Relaxed structures: amorphous SiO2/HfO2 with an oxide layer of 75% Gd and 25% Al

Each slab has the added oxide between SiO2 below and HfO2 above. Learned potentials melted, quenched and relaxed it. DFT then relaxed only its middle, for up to 12 steps.

A slab (Al2Gd6Hf24O108Si24), relaxed in r2SCAN:
164
Lattice="10.5 0 0 0 10.5 0 0 0 29" pbc="T T F"
O 5.556 5.339 5.329
O 2.915 6.08 5.356
O 4.749 7.971 5.45
O 3.831 10.454 5.369
O 6.627 9.704 5.472
O 1.243 9.675 5.603
Si 4.431 6.442 5.835
O 7.293 3.114 5.881
O 9.223 9.119 5.871
Si 5.069 9.499 5.908
O 1.045 4.351 5.99
O 0.517 7.113 5.988
Si 2.395 0.167 6.167
O 1.891 1.73 6.222
Si 1.555 5.878 6.245
O 9.864 2.401 6.293
Si 6.113 4.17 6.327
Si 0.204 8.68 6.38
Si 7.862 9.688 6.549
Si 0.844 2.901 6.726
O 4.822 3.277 6.8
Si 8.362 2.306 6.859
O 8.015 0.734 7.038
O 4.457 6.346 7.449
O 5.171 9.845 7.507
O 6.718 4.893 7.666
O 2.683 10.059 7.653
O 1.917 5.953 7.827
O 7.599 8.615 7.764
O 0.293 8.938 7.987
O 8.348 3.036 8.33
O 0.941 3.118 8.339
Si 4.509 2.993 8.379
Si 3.371 5.82 8.511
Si 4.021 10.445 8.489
O 3.85 1.557 8.578
Si 7.117 3.914 8.91
O 3.652 4.265 8.929
O 5.881 2.933 9.224
Si 7.971 8.258 9.353
Si 0.131 9.583 9.418
O 10.179 0.636 9.516
O 8.343 6.7 9.453
Si 0.372 3.414 9.835
O 10.294 4.932 9.822
O 3.388 6.682 9.891
O 9.326 8.888 10.022
O 4.075 9.897 9.966
O 1.515 9.355 10.182
O 7.588 4.538 10.3
O 6.875 8.781 10.445
Si 8.885 5.543 10.475
O 9.64 2.708 10.698
O 1.63 3.07 10.823
Si 9.335 1.133 10.857
O 7.783 0.678 11.028
Si 2.829 9.774 10.975
Si 3.377 6.869 11.494
Si 7.113 9.802 11.734
O 2.592 0.583 11.882
O 3.318 8.504 11.878
Si 2.407 2.25 12.037
O 9.2 5.764 12.008
O 3.871 2.835 12.145
O 10.105 0.558 12.174
O 1.913 6.42 12.163
O 4.533 6.193 12.316
O 0.309 8.553 12.44
O 5.779 9.938 12.6
O 8.289 9.283 12.784
Si 9.836 9.704 13.053
Gd 4.97 4.296 13.247
Gd 0.135 4.581 13.162
Si 1.239 7.498 13.226
O 1.481 2.523 13.337
O 9.269 3.004 13.873
Gd 4.189 9.463 14.023
O 6.864 4.912 14.18
O 0.332 6.58 14.206
O 2.208 8.288 14.265
O 5.932 2.376 14.524
O 10.328 10.001 14.575
Hf 7.693 3.163 14.975
Gd 0.26 1.806 15.085
O 3.749 3.835 15.221
O 3.676 0.735 15.418
O 0.73 4.114 15.428
Al 4.546 2.269 15.53
O 4.882 7.971 15.495
Gd 6.936 6.562 15.666
Gd 0.493 8.052 15.928
O 8.518 1.485 16.057
O 8.707 7.687 16.274
O 8.024 4.552 16.355
Hf 2.276 4.326 16.492
O 2.446 6.37 16.821
O 1.88 2.189 17.036
Hf 3.931 7.729 17.223
O 2.29 9.341 17.174
O 4.773 2.245 17.312
O 5.304 6.189 17.331
Hf 3.321 0.597 17.501
O 10.18 9.517 17.581
O 4.805 9.647 17.597
O 10.323 6.189 17.664
Hf 8.815 0.639 17.864
O 9.775 2.655 17.863
Hf 8.934 4.639 18.076
Al 8.913 7.864 18.074
O 7.793 9.25 18.391
O 1.961 4.285 18.58
O 7.877 6.446 18.554
O 7.114 1.11 18.767
O 7.187 4.033 18.924
Hf 0.892 2.503 18.998
O 2.055 0.732 19.112
Hf 5.75 2.597 19.069
Hf 6.05 5.874 19.135
Hf 1.132 6.092 19.138
Hf 1.044 9.437 19.102
Hf 6.034 9.729 19.13
O 2.213 7.758 19.182
O 5.153 7.793 19.463
O 4.72 0.835 19.594
O 10.054 0.765 19.555
O 4.76 4.324 19.613
O 10.08 7.864 19.576
O 10.204 4.387 19.672
O 0.771 2.56 21.22
O 6.021 2.56 21.218
O 0.773 6.06 21.223
O 6.022 6.062 21.22
O 0.775 9.555 21.225
O 6.023 9.558 21.221
O 3.495 2.568 21.414
O 8.744 2.559 21.413
O 3.493 6.071 21.416
O 8.745 6.063 21.416
O 3.495 9.565 21.416
O 8.746 9.56 21.416
Hf 4.61 0.816 21.702
Hf 9.861 0.811 21.703
Hf 4.61 4.319 21.702
Hf 9.86 4.311 21.703
Hf 4.612 7.817 21.704
Hf 9.864 7.812 21.708
Hf 2.024 2.566 22.804
Hf 7.272 2.559 22.803
Hf 2.024 6.067 22.808
Hf 7.275 6.061 22.805
Hf 2.027 9.564 22.809
Hf 7.276 9.56 22.805
O 0.729 0.816 23.178
O 3.171 0.818 23.227
O 5.977 0.814 23.177
O 8.42 0.81 23.227
O 0.728 4.317 23.178
O 3.171 4.318 23.228
O 5.978 4.315 23.177
O 8.42 4.308 23.226
O 0.733 7.811 23.183
O 3.176 7.819 23.235
O 5.983 7.812 23.178
O 8.425 7.812 23.233

A slab (Al2Gd6Hf24O108Si24), relaxed in r2SCAN:
164
Lattice="10.5 0 0 0 10.5 0 0 0 29" pbc="T T F"
O 7.792 6.409 5.422
O 9.318 0.576 5.535
O 5.131 6.697 5.53
O 4.4 3.028 5.612
O 6.5 4.325 5.575
O 0.735 9.336 5.559
O 9.634 3.344 5.706
O 1.735 3.892 5.797
O 2.828 7.731 5.819
O 7.236 1.981 5.861
O 10.344 5.91 5.913
Si 6.416 5.857 5.997
Si 8.843 1.992 6.196
Si 5.953 2.95 6.177
O 9.013 8.357 6.175
Si 0.259 4.372 6.316
Si 9.833 9.723 6.272
Si 9.035 6.769 6.377
Si 2.049 9.017 6.417
Si 3.193 3.701 6.525
O 2.794 10.474 6.524
Si 3.943 6.858 6.632
O 3.531 5.275 7.006
O 3.059 2.506 7.647
O 6.294 5.914 7.626
O 9.304 1.963 7.765
O 5.747 2.725 7.766
Si 2.815 0.906 7.877
O 0.318 4.396 7.944
O 4.352 7.884 7.869
O 1.593 8.544 7.899
O 9.842 10.011 7.872
O 8.743 6.346 7.95
Si 10.226 0.905 8.599
O 1.346 0.961 8.568
Si 7.461 5.685 8.728
O 3.918 0.04 8.762
O 7.516 4.09 9.045
Si 4.213 8.949 9.109
Si 6.232 3.131 9.226
O 1.376 6.371 9.325
Si 1.521 7.97 9.405
Si 0.559 4.976 9.473
O 5.644 8.896 9.847
O 5.095 4.012 9.958
O 7.094 6.626 9.989
O 2.968 8.412 10.043
O 9.705 0.57 10.091
O 6.666 1.863 10.139
O 0.264 8.618 10.175
O 1.458 4 10.434
O 9.681 5.211 10.355
Si 6.765 8.057 10.653
O 8.125 8.969 10.801
Si 9.647 9.598 10.789
Si 4.739 3.922 11.546
O 3.497 2.845 11.586
Si 6.952 1.983 11.737
Si 1.922 3.229 11.815
O 0.808 1.996 11.996
O 8.527 2.088 12.024
Si 9.672 5.476 11.996
O 4.463 5.368 12.171
O 6.243 7.863 12.173
O 6.057 3.245 12.274
O 0.33 6.496 12.356
O 9.901 9.8 12.369
O 6.437 0.702 12.568
O 8.216 5.906 12.612
Si 9.905 2.472 12.778
O 9.91 4.069 12.785
Al 5.095 6.783 13.014
O 1.97 3.944 13.261
Gd 7.661 9.343 13.608
O 3.68 7.442 13.746
Gd 1.896 6.125 13.809
Hf 0.56 10.329 13.939
Al 5.748 0.812 14.191
O 10.043 1.72 14.208
Si 7.843 6.13 14.201
O 6.195 6.233 14.316
O 5.553 9.577 14.408
O 2.313 0.466 14.463
O 8.521 7.565 14.614
O 1.165 8.569 14.737
O 9.409 9.912 15.05
O 4.632 1.737 15.116
O 7.174 0.963 15.301
O 8.258 5.016 15.258
Gd 3.573 9.08 15.315
Gd 2.442 2.529 15.411
O 3.048 4.91 15.567
O 0.472 6.101 15.677
Hf 10.141 8.146 16.08
Gd 5.258 5.41 16.348
Hf 9.117 1.092 16.408
O 0.503 1.771 16.742
O 3.703 7.256 16.745
Hf 5.701 1.342 16.896
Hf 9.499 4.939 16.885
O 8.728 3.092 16.952
Hf 2.107 5.875 17.049
O 5.68 3.351 17.16
O 4.415 10.157 17.21
O 8.986 6.966 17.27
O 10.072 9.823 17.386
O 3.06 2.449 17.468
O 1.117 7.723 17.577
O 0.826 4.401 17.659
O 7.604 1.113 17.848
O 6.338 6.57 18.096
O 3.743 5.171 18.205
Hf 1.098 2.342 18.655
O 8.528 4.977 18.728
O 5.144 1.416 18.868
Hf 7.851 2.898 18.864
Hf 4.268 3.312 18.893
Hf 0.722 9.151 18.936
O 1.835 0.438 18.966
Hf 8.05 6.865 19.034
Gd 4.407 7.185 19
Hf 4.048 10.319 19.187
O 9.705 2.735 19.483
O 9.455 8.389 19.612
O 2.695 8.657 19.569
O 5.572 8.978 19.564
O 2.446 3.357 19.712
O 6.124 3.667 19.686
O 0.738 1.993 21.249
O 4.236 1.994 21.249
O 0.738 7.244 21.241
O 4.239 7.245 21.241
O 7.74 7.245 21.243
O 7.737 1.994 21.251
O 0.739 4.52 21.439
O 4.235 4.52 21.436
O 7.737 4.521 21.439
O 0.738 9.771 21.439
O 4.243 9.773 21.438
O 7.742 9.774 21.435
Hf 2.487 3.402 21.731
Hf 5.986 3.405 21.729
Hf 9.487 3.405 21.73
Hf 2.491 8.657 21.722
Hf 5.991 8.657 21.722
Hf 9.489 8.656 21.725
Hf 0.739 0.74 22.833
Hf 4.241 0.74 22.832
Hf 7.74 0.741 22.832
Hf 0.74 5.992 22.826
Hf 4.237 5.993 22.825
Hf 7.738 5.993 22.826
O 2.486 2.033 23.207
O 5.984 2.037 23.205
O 9.49 2.035 23.205
O 2.487 7.285 23.194
O 5.989 7.288 23.196
O 9.491 7.286 23.198
O 2.489 4.843 23.256
O 5.986 4.847 23.251
O 9.487 4.845 23.254
O 2.491 10.091 23.252
O 5.993 10.094 23.254
O 9.487 10.092 23.257

A slab (Al2Gd6Hf24O108Si24), relaxed in r2SCAN:
164
Lattice="10.5 0 0 0 10.5 0 0 0 29" pbc="T T F"
O 3.676 7.601 5.23
O 5.307 5.463 5.446
O 3.082 10.198 5.364
O 2.122 2.226 5.527
O 2.661 4.949 5.521
O 0.123 4.007 5.722
O 5.762 9.239 5.737
Si 3.829 6.07 5.827
Si 4.127 9.036 5.909
O 0.396 0.261 5.955
O 7.866 4.524 5.979
O 7.292 7.121 5.971
O 8.358 9.813 6.034
Si 1.979 0.696 6.103
O 8.884 2.026 6.08
Si 1.704 3.715 6.083
Si 6.698 5.622 6.326
Si 9.169 3.607 6.404
Si 7.172 8.71 6.403
Si 9.377 0.523 6.532
O 3.804 6.419 7.41
O 4.008 9.13 7.526
O 2.336 0.606 7.697
O 1.901 3.538 7.686
O 6.119 5.39 7.878
O 9.402 3.874 7.989
O 7.287 8.563 8.037
O 9.405 0.626 8.159
O 8.967 6.445 8.273
Si 3.455 10.267 8.521
Si 4.685 5.792 8.601
Si 9.754 5.168 8.894
O 0.86 5.498 8.947
Si 8.414 7.812 8.947
O 4.608 0.813 9.044
Si 1.996 4.329 9.09
O 9.827 8.561 9.131
O 3.569 4.714 9.218
O 7.163 1.627 9.382
Si 8.712 1.123 9.539
O 3.049 9.402 9.843
O 5.157 6.483 9.975
Si 5.759 1.168 10.118
O 9.738 2.025 10.39
O 1.422 3.474 10.361
O 9.442 4.585 10.384
O 7.674 7.961 10.426
O 8.557 10.377 10.593
O 5.998 10.193 10.803
Si 10.394 3.394 10.963
O 5.311 2.288 11.188
Gd 10.224 8.853 11.184
Si 7.343 9.395 11.155
Si 3.138 8.751 11.311
O 3.171 7.148 11.392
Si 4.594 6.253 11.513
O 10.195 6.783 11.647
O 4.345 4.688 11.976
O 1.732 9.397 11.969
Si 5.39 3.443 12.358
O 6.823 4.151 12.423
O 5.499 7.055 12.528
O 10.436 3.393 12.586
O 3.982 9.48 12.556
O 7.734 9.251 12.684
Si 9.816 6.809 13.189
Si 2.609 10.162 13.204
O 2.43 1.222 13.265
O 8.252 6.587 13.533
O 10.245 8.313 13.62
O 5.15 2.72 13.827
Al 7.418 5.05 13.769
O 0.18 5.642 14.041
Si 10.173 4.023 14.067
Gd 6.432 8.229 14.059
O 8.634 4.002 14.483
O 2.082 9.581 14.63
O 6.068 0.275 14.709
O 6.226 5.756 14.865
Al 0.408 9.075 15.017
Si 5.351 1.68 15.1
O 0.621 3.422 15.236
O 10.185 0.148 15.324
Gd 1.65 1.425 15.312
O 3.931 1.635 15.93
Gd 8.05 0.264 15.965
O 3.377 4.499 15.979
Gd 1.577 5.811 15.996
O 7.211 8.654 16.137
O 6.503 2.239 16.235
Hf 4.898 5.679 16.221
O 3.546 7.181 16.154
O 0.294 7.833 16.207
O 1.515 1.709 17.668
O 8.841 1.724 17.744
Gd 3.405 3.025 17.744
O 5.456 4.281 17.772
O 5.481 6.846 17.801
O 8.819 4.242 17.94
O 1.461 4.36 17.855
O 1.863 9.435 17.919
O 5.196 9.382 17.948
O 8.821 9.593 17.896
Hf 7.175 3.032 18.003
O 1.744 6.91 18.002
O 8.782 7.028 17.984
Hf 3.513 8.11 18.055
Hf 7.094 8.181 18.088
Hf 0.027 8.114 18.204
Hf 10.473 2.936 18.294
O 6.782 1.401 19.136
O 3.638 1.324 19.217
Hf 1.809 0.308 19.351
Hf 8.782 0.333 19.43
Hf 5.202 0.118 19.483
Hf 1.805 5.544 19.502
Hf 5.353 5.531 19.486
Hf 8.772 5.623 19.472
O 3.632 6.689 19.521
O 0.016 1.458 19.683
O 0.033 6.67 19.724
O 7.021 6.674 19.723
O 3.51 4.19 19.831
O 0.01 9.452 19.848
O 0.025 4.134 19.94
O 7.02 4.097 19.856
O 3.486 9.376 19.923
O 7.078 9.432 19.855
O 1.775 0.043 21.544
O 5.275 0.046 21.538
O 8.766 0.045 21.54
O 1.777 5.294 21.548
O 5.279 5.297 21.55
O 8.768 5.295 21.552
O 1.779 2.766 21.737
O 5.276 2.768 21.742
O 8.774 2.769 21.74
O 1.778 8.015 21.739
O 5.281 8.015 21.743
O 8.777 8.015 21.739
Hf 0.028 3.882 22.029
Hf 3.528 3.882 22.03
Hf 7.025 3.885 22.033
Hf 0.027 9.13 22.025
Hf 3.53 9.129 22.023
Hf 7.027 9.131 22.024
Hf 1.777 1.293 23.127
Hf 5.276 1.291 23.127
Hf 8.773 1.294 23.126
Hf 1.778 6.545 23.131
Hf 5.279 6.544 23.136
Hf 8.777 6.546 23.136
O 0.028 2.438 23.549
O 0.028 5.248 23.503
O 3.528 5.248 23.505
O 7.024 5.248 23.514
O 0.02 10.498 23.496
O 3.529 10.495 23.497
O 7.022 10.498 23.498
O 3.525 2.438 23.556
O 7.025 2.44 23.556
O 0.028 7.691 23.554
O 3.528 7.69 23.554
O 7.03 7.693 23.558

A slab (Al2Gd6Hf24O108Si24), relaxed in r2SCAN:
164
Lattice="10.5 0 0 0 10.5 0 0 0 29" pbc="T T F"
O 2.317 4.683 5.158
O 10.159 4.002 5.32
O 4.77 3.497 5.351
O 4.715 6.122 5.429
O 7.372 3.883 5.71
Si 3.841 4.795 5.75
O 1.594 2.268 5.932
Si 1.159 3.825 5.947
O 6.919 7.622 5.962
O 6.469 1.469 6.184
Si 6.066 3.047 6.234
O 2.811 0.039 6.304
Si 8.874 3.632 6.272
O 8.157 9.908 6.305
Si 5.41 7.195 6.439
O 4.389 8.449 6.506
O 8.982 2.022 6.565
O 9.612 7.793 6.719
Si 8.081 8.376 6.846
Si 7.846 0.887 6.861
Si 2.26 1.358 7.08
Si 3.17 9.232 7.197
O 3.602 4.779 7.349
O 1.856 8.238 7.364
O 1.033 4.197 7.533
O 8.996 4.578 7.595
O 5.712 3.369 7.806
Si 0.318 7.854 7.84
O 3.384 2.216 7.893
O 5.585 6.609 7.954
O 1.217 0.791 8.183
Si 4.162 3.597 8.292
O 7.768 0.681 8.447
Si 10.361 4.846 8.447
O 7.567 8.204 8.405
O 0.245 6.421 8.613
O 3.718 9.927 8.574
O 10.392 9.069 8.816
Si 6.475 7.29 9.124
Si 0.473 0.002 9.38
O 6.908 2.718 9.845
O 4.112 3.93 9.847
Si 7.032 1.146 9.873
O 5.575 8.335 9.892
O 10.104 1.222 10.036
O 10.161 4.39 9.966
Si 4.586 9.598 9.951
O 5.58 0.382 10.126
O 7.167 6.297 10.205
O 1.125 9.864 10.761
Gd 6.227 4.344 10.873
O 4.155 6.219 11.098
O 9.064 8.937 11.079
O 7.919 0.977 11.249
O 3.666 9.001 11.187
Al 3.397 4.623 11.316
Si 9.426 1.484 11.516
Si 0.209 4.251 11.488
O 1.782 4.125 11.563
Si 10.392 9.503 11.784
Gd 8.456 7.127 11.892
O 9.831 2.993 12.027
Si 3.836 7.55 12.012
O 10.41 5.734 12.281
O 4.472 3.838 12.448
O 10.102 0.412 12.581
O 2.375 6.959 12.615
O 0.205 8.298 12.81
O 6.962 3.977 12.891
Si 0.884 6.87 13.151
O 4.806 7.765 13.255
Si 5.586 3.71 13.683
O 7.869 7.744 13.809
O 6.935 10.399 13.951
O 5.149 2.339 14.499
Si 7.665 9.143 14.624
O 0.617 6.684 14.697
O 5.223 4.864 14.758
Gd 5.061 0.14 15.039
O 2.208 1.393 15.289
O 9.838 2.186 15.287
Gd 4.866 7.026 15.358
O 9.136 9.316 15.375
O 3.612 8.895 15.603
Hf 0.512 0.641 15.718
Gd 3.38 3.476 15.66
O 6.525 8.772 15.795
O 1.276 4.389 15.902
O 8.893 5.601 15.961
Hf 9.859 7.464 16.065
Hf 9.904 3.889 16.209
O 1.014 9.063 16.261
O 3.511 5.57 16.486
Si 2.55 8.97 16.84
O 5.697 0.404 17.229
O 0.48 1.123 17.638
O 8.304 3.39 17.605
O 5.618 3.545 17.582
Hf 1.939 5.517 17.633
O 5.647 7.263 17.624
O 8.364 7.655 17.586
O 2.967 10.313 17.648
O 2.786 7.601 17.744
Gd 6.965 5.445 17.762
O 0.242 6.713 17.765
O 8.162 0.267 17.875
O 2.803 3.399 17.865
Hf 6.853 9.094 17.856
Hf 6.774 1.902 18.073
O 0.375 3.957 18.185
Al 1.437 2.34 18.613
Hf 4.325 3.707 19.24
Hf 4.247 7.312 19.227
O 0.126 9.116 19.246
Hf 4.036 0.134 19.278
Hf 9.646 0.293 19.267
Hf 9.508 7.524 19.291
O 5.417 9.114 19.259
Hf 9.318 3.577 19.39
O 5.359 5.442 19.42
O 5.338 1.872 19.469
O 2.794 5.513 19.549
O 8.458 5.485 19.573
O 2.776 1.866 19.75
O 8.076 8.938 19.741
O 0.113 2.044 19.835
O 8.028 2.017 19.763
O 3.036 8.95 19.89
O 4.046 0.226 21.387
O 9.298 0.219 21.395
O 4.045 3.727 21.392
O 9.295 3.724 21.395
O 4.04 7.235 21.39
O 9.292 7.224 21.394
O 1.521 0.227 21.582
O 6.772 0.225 21.588
O 1.519 3.728 21.583
O 6.772 3.726 21.589
O 1.516 7.228 21.583
O 6.767 7.226 21.586
Hf 2.637 1.977 21.873
Hf 7.887 1.975 21.881
Hf 2.633 5.479 21.874
Hf 7.884 5.478 21.88
Hf 2.636 8.977 21.871
Hf 7.885 8.976 21.879
Hf 0.055 0.223 22.975
Hf 5.3 0.224 22.973
Hf 0.052 3.724 22.976
Hf 5.3 3.725 22.976
Hf 0.05 7.226 22.976
Hf 5.297 7.227 22.974
O 4.008 1.978 23.344
O 4.005 5.481 23.345
O 9.258 5.478 23.349
O 4.007 8.982 23.345
O 1.201 1.974 23.396
O 6.448 1.975 23.402
O 9.261 1.977 23.351
O 1.198 5.476 23.399
O 6.445 5.476 23.402
O 1.2 8.976 23.398
O 6.448 8.974 23.401
O 9.258 8.975 23.352

A slab (Al2Gd6Hf24O108Si24), relaxed in r2SCAN:
164
Lattice="10.5 0 0 0 10.5 0 0 0 29" pbc="T T F"
O 1.498 8.148 5.205
O 4.139 8.991 5.335
O 9.318 9.075 5.307
O 3.448 6.298 5.625
O 6.758 9.815 5.574
Si 2.994 7.885 5.808
Si 0.307 8.926 5.996
O 0.81 10.486 6.099
Si 8.231 9.89 6.233
Si 5.265 9.789 6.261
O 5.073 0.924 6.435
O 8.931 0.849 6.625
O 4.364 3.748 6.666
O 0.397 2.699 6.877
Si 3.603 5.219 6.886
Si 0.012 1.104 6.988
Si 4.455 2.186 7.272
O 2.082 4.79 7.316
O 2.825 8.132 7.416
O 10.45 8.149 7.415
O 2.952 1.601 7.471
O 5.263 8.869 7.638
O 8.076 9.159 7.666
Si 1.056 3.74 7.986
O 4.382 6.175 7.994
O 8.307 6.559 8.086
Si 9.045 8.014 8.244
Si 4.171 7.804 8.274
O 0.596 0.721 8.486
O 5.297 2.321 8.671
Si 2.056 1.378 8.804
O 6.665 4.502 8.787
O 10.365 4.466 8.793
O 1.77 2.915 9.241
Si 7.489 5.792 9.395
Si 5.643 3.566 9.638
O 2.972 0.485 9.759
O 9.223 8.156 9.836
O 3.787 8.341 9.764
O 8.893 2.612 9.977
O 4.251 4.214 9.973
Si 9.682 4.054 10.162
O 8.633 5.23 10.433
O 6.495 6.546 10.485
Si 3.382 9.674 10.61
O 6.475 3.017 10.998
Si 7.897 2.244 11.209
Si 9.451 8.627 11.329
O 10.12 10.086 11.297
O 0.271 3.883 11.373
O 7.463 0.729 11.524
O 2.095 9.497 11.591
O 4.613 10.055 11.575
Gd 3.082 4.361 11.712
O 1.872 6.054 11.877
O 0.928 1.527 12.069
Si 6.046 6.362 12.137
O 10.287 7.622 12.241
Si 0.902 10.409 12.227
O 8.151 8.862 12.289
O 5.112 5.054 12.42
O 8.819 2.703 12.507
Si 10.468 2.783 12.549
O 5.118 7.677 12.503
Si 4.883 9.199 12.947
Si 7.662 10.323 12.858
Si 0.862 6.582 12.967
O 7.308 6.313 13.115
O 3.397 3.214 13.613
O 6.25 9.863 13.556
O 10.262 5.673 13.747
O 0.776 9.948 13.77
O 0.573 3.108 13.99
Gd 5.541 3.22 13.983
O 3.701 9.468 13.999
O 8.45 0.506 14.056
O 1.61 7.347 14.164
Gd 8.764 7.324 14.306
Al 2.103 8.942 14.475
Al 2.178 2.794 14.777
O 2.1 1.151 15.312
O 5.214 1.389 15.305
O 6.011 4.57 15.454
Gd 10.314 0.6 15.816
Gd 10.324 4.607 15.75
O 8.888 9.116 15.822
Gd 6.983 10.438 15.914
O 9.229 2.741 16.084
Hf 3.755 0.316 16.226
O 1.875 3.752 16.208
O 2.193 9.222 16.182
O 9.236 6.561 16.322
O 5.22 9.279 16.362
Si 5.915 4.959 16.989
O 6.306 6.507 17.396
O 7.751 1.127 17.579
O 3.433 1.768 17.658
O 4.457 4.683 17.669
Hf 9.159 8.121 17.674
O 0.29 1.701 17.839
O 7.174 4.194 17.843
O 0.099 9.652 17.765
O 10.48 4.229 18.008
O 7.293 9.059 18.033
Hf 8.78 2.819 18.081
Hf 1.854 2.972 18.144
Hf 1.973 8.566 18.106
O 3.699 9.822 18.148
Hf 5.332 8.291 18.223
O 0.596 7.116 18.34
O 3.455 7.23 18.367
O 8.741 6.711 19.165
Hf 7.309 0.221 19.425
O 5.702 1.476 19.438
Hf 3.977 5.534 19.428
Hf 0.167 0.395 19.503
Hf 3.917 0.764 19.533
Hf 7.111 5.54 19.495
Hf 10.448 5.577 19.454
O 2.049 4.562 19.613
O 8.97 1.572 19.702
O 1.982 1.672 19.755
O 5.562 6.842 19.752
O 8.855 4.279 19.927
O 1.77 9.458 19.893
O 5.498 9.509 19.903
O 9.074 9.52 19.918
O 5.488 4.316 20.019
O 0.229 0.19 21.564
O 3.714 0.182 21.558
O 7.234 0.184 21.563
O 0.231 5.439 21.559
O 3.73 5.435 21.562
O 7.212 5.438 21.564
O 3.723 2.906 21.745
O 0.224 2.916 21.761
O 7.219 2.912 21.751
O 0.229 8.162 21.751
O 3.727 8.158 21.753
O 7.23 8.162 21.761
Hf 1.977 4.029 22.042
Hf 5.469 4.031 22.046
Hf 8.971 4.027 22.044
Hf 1.978 9.28 22.044
Hf 5.477 9.273 22.043
Hf 8.981 9.281 22.05
Hf 0.225 1.443 23.147
Hf 3.721 1.442 23.14
Hf 7.222 1.445 23.142
Hf 0.229 6.695 23.142
Hf 3.726 6.692 23.146
Hf 7.225 6.691 23.148
O 1.973 0.151 23.519
O 5.471 0.151 23.506
O 8.979 0.153 23.521
O 1.978 5.402 23.513
O 5.471 5.399 23.524
O 8.974 5.402 23.51
O 1.978 2.594 23.57
O 5.469 2.592 23.57
O 8.967 2.592 23.569
O 1.976 7.844 23.572
O 5.476 7.841 23.573
O 8.981 7.842 23.573

A slab (Al2Gd6Hf24O108Si24), relaxed in r2SCAN:
164
Lattice="10.5 0 0 0 10.5 0 0 0 29" pbc="T T F"
O 9.98 6.447 5.106
O 8.835 9.25 5.127
O 8.344 1.584 5.533
O 1.002 4.284 5.452
Si 9.176 7.733 5.744
O 8.813 4.104 5.847
O 4.013 0.08 5.907
O 3.7 4.014 5.869
Si 10.143 5.045 5.946
O 7.734 7.048 5.936
O 5.351 8.254 5.9
O 2.123 1.965 5.973
Si 8.335 0.041 6.055
O 6.27 3.27 6.118
Si 2.203 3.553 6.278
O 1.362 9.98 6.331
Si 7.845 2.907 6.369
O 6.756 10.362 6.395
O 5.545 5.747 6.488
Si 5.262 9.753 6.524
Si 2.582 0.539 6.56
Si 6.294 7.138 6.617
Si 5.084 4.227 6.686
O 10.095 8.07 7.041
O 9.394 0.018 7.31
Si 0.196 9.522 7.396
O 10.331 5.324 7.548
O 1.98 3.914 7.866
O 7.871 2.614 7.983
O 4.989 9.603 8.111
O 2.798 0.661 8.159
O 6.611 7.559 8.165
O 4.756 4.007 8.255
Si 0.583 4.335 8.595
O 10.26 2.956 8.768
O 0.914 9.46 8.845
O 2.961 8.51 9.201
Si 5.719 8.503 9.159
Si 2.419 10.032 9.247
Si 8.767 2.813 9.325
Si 4.192 4.19 9.728
O 3.348 5.601 9.721
O 0.866 4.979 10.037
O 3.324 2.893 10.145
Si 3.258 7.174 10.083
O 8.457 4.203 10.161
O 4.839 7.546 10.202
O 6.662 9.228 10.193
O 8.932 1.66 10.456
O 8.985 7.835 10.472
O 2.529 0.291 10.682
O 5.447 4.34 10.741
O 0.94 2.285 10.976
O 1.864 7.167 11.05
Si 2.505 1.941 11.194
Si 7.731 8.522 11.232
Gd 0.018 9.148 11.3
Si 1.049 5.722 11.46
Si 10.027 1.921 11.688
Si 8.87 4.595 11.698
O 8.471 9.889 11.716
O 9.972 5.769 11.969
Si 5.998 4.193 12.246
O 9.485 3.275 12.429
O 7.47 4.958 12.452
O 7.131 7.797 12.557
O 10.3 0.712 12.681
O 2.977 2.29 12.672
O 6.079 2.691 12.716
O 1.824 5.248 12.787
O 5.107 5.091 13.274
O 10.42 8.362 13.277
Gd 8.625 10.098 13.803
O 5.913 10.438 13.819
Gd 3.293 4.004 14.017
Al 6.136 1.662 14.114
Gd 6.675 6.48 14.292
Gd 0.683 6.957 14.615
O 7.811 1.554 14.685
O 4.724 8.139 14.774
Si 5.696 9.408 15.032
O 4.771 2.208 15.122
O 7.219 8.726 15.249
O 2.605 5.819 15.562
O 9.908 9.946 15.715
O 9.34 6.966 15.899
Al 3.668 7.246 15.936
O 2.017 8.278 15.879
O 2.654 0.525 15.964
O 7.943 4.519 16.005
O 5.268 5.947 15.988
O 2.66 3.159 16.073
O 0.074 4.368 16.116
Si 3.586 1.807 16.18
Gd 9.05 2.526 16.167
O 5.397 10.17 16.429
Hf 8.696 8.694 16.718
Hf 1.233 9.928 16.826
Hf 1.696 4.747 17.062
Hf 8.938 5.435 17.366
O 0.351 1.286 17.523
O 4.211 1.698 17.721
O 7.382 1.908 17.693
O 7.485 7.122 17.727
O 4.115 7.365 17.678
Hf 5.612 5.808 17.911
O 0.463 6.128 18.036
O 10.243 8.862 17.979
Hf 5.983 0.494 18.115
O 7.65 9.711 18.196
O 9.462 3.631 18.412
O 4.321 4.5 18.534
O 2.139 9.219 18.64
O 1.883 3.666 18.743
O 7.232 4.773 18.672
Hf 0.425 2.275 19.19
Hf 0.517 7.658 19.316
Hf 3.727 2.83 19.37
Hf 7.657 2.957 19.354
Hf 3.74 8.305 19.375
O 5.427 9.514 19.398
Hf 7.232 8.189 19.462
O 5.723 1.913 19.788
O 5.648 6.946 19.797
O 2.211 1.535 19.927
O 9.088 7.199 19.892
O 9.125 1.647 19.957
O 2.305 6.946 19.952
O 0.413 2.905 21.508
O 3.912 2.904 21.512
O 7.416 2.908 21.514
O 0.418 8.155 21.521
O 3.927 8.158 21.519
O 7.423 8.159 21.524
O 0.418 0.381 21.703
O 3.918 0.382 21.709
O 7.418 0.385 21.715
O 0.418 5.634 21.707
O 3.918 5.634 21.706
O 7.418 5.635 21.714
Hf 2.167 1.499 21.993
Hf 5.667 1.5 22
Hf 9.169 1.5 21.996
Hf 2.169 6.75 22.001
Hf 5.67 6.751 22.006
Hf 9.17 6.754 22.006
Hf 0.416 4.163 23.091
Hf 3.914 4.164 23.093
Hf 7.416 4.165 23.098
Hf 0.42 9.418 23.099
Hf 3.919 9.416 23.1
Hf 7.42 9.417 23.105
O 2.166 0.068 23.524
O 5.666 0.067 23.529
O 9.173 0.068 23.526
O 2.165 2.875 23.462
O 5.665 2.874 23.467
O 9.167 2.876 23.465
O 2.167 5.314 23.522
O 5.664 5.314 23.529
O 9.169 5.315 23.526
O 2.172 8.126 23.47
O 5.67 8.127 23.475
O 9.17 8.127 23.478
